Relaxed structures from a DFT study of gaseous MoCp2; name: bis(cyclopentadienyl)molybdenum

They can include metastable forms and fragments. An ion may have rearranged or come apart. Learned potentials proposed many of the starting structures.

The neutral form of MoCp2 (10 C, 10 H and 1 Mo atoms, triplet), relaxed in ωB97X-D3(BJ):
21
pbc="F F F"
Mo 0 0 -0.001
C -0.806 -1.915 -0.871
C -1.269 -1.8 0.487
C -0.124 -1.87 1.343
C 1.03 -2.028 0.53
C 0.62 -2.053 -0.832
H -1.429 -1.955 -1.763
H -2.307 -1.733 0.81
H -0.132 -1.815 2.432
H 2.058 -2.089 0.887
H 1.279 -2.168 -1.692
C -1.024 2.026 -0.547
C -0.636 2.048 0.821
C 0.79 1.914 0.882
C 1.274 1.805 -0.469
C 0.143 1.874 -1.343
H -2.046 2.086 -0.921
H -1.308 2.161 1.672
H 1.4 1.954 1.784
H 2.317 1.739 -0.776
H 0.168 1.82 -2.431

The cation of MoCp2 (10 C, 10 H and 1 Mo atoms, charge +1, quartet), relaxed in ωB97X-D3(BJ):
21
pbc="F F F"
Mo -0.005 0.009 0.005
C 0.205 1.217 -1.966
C -1 1.631 -1.326
C -1.877 0.509 -1.273
C -1.215 -0.598 -1.88
C 0.072 -0.16 -2.308
H 1.072 1.847 -2.169
H -1.217 2.633 -0.954
H -2.884 0.502 -0.852
H -1.626 -1.6 -2.006
H 0.819 -0.769 -2.819
C 0.525 0.583 2.191
C -0.348 -0.542 2.234
C 0.314 -1.638 1.608
C 1.598 -1.19 1.179
C 1.728 0.183 1.539
H 0.315 1.574 2.596
H -1.344 -0.564 2.678
H -0.086 -2.646 1.489
H 2.353 -1.795 0.675
H 2.6 0.813 1.358

The anion of MoCp2 (10 C, 10 H and 1 Mo atoms, charge -1, doublet), relaxed in ωB97X-D3(BJ):
21
pbc="F F F"
Mo 0 0 0
C -1.089 -1.866 -0.627
C -1.117 -1.777 0.81
C 0.241 -1.83 1.286
C 1.109 -1.952 0.143
C 0.287 -1.974 -1.039
H -1.959 -1.891 -1.284
H -2.012 -1.723 1.432
H 0.555 -1.826 2.331
H 2.194 -2.054 0.17
H 0.641 -2.097 -2.064
C -0.862 1.894 -0.855
C -0.888 1.983 0.583
C 0.471 1.929 1.056
C 1.336 1.807 -0.088
C 0.512 1.785 -1.269
H -1.729 1.946 -1.515
H -1.777 2.113 1.2
H 0.791 2.011 2.096
H 2.427 1.781 -0.067
H 0.869 1.74 -2.299
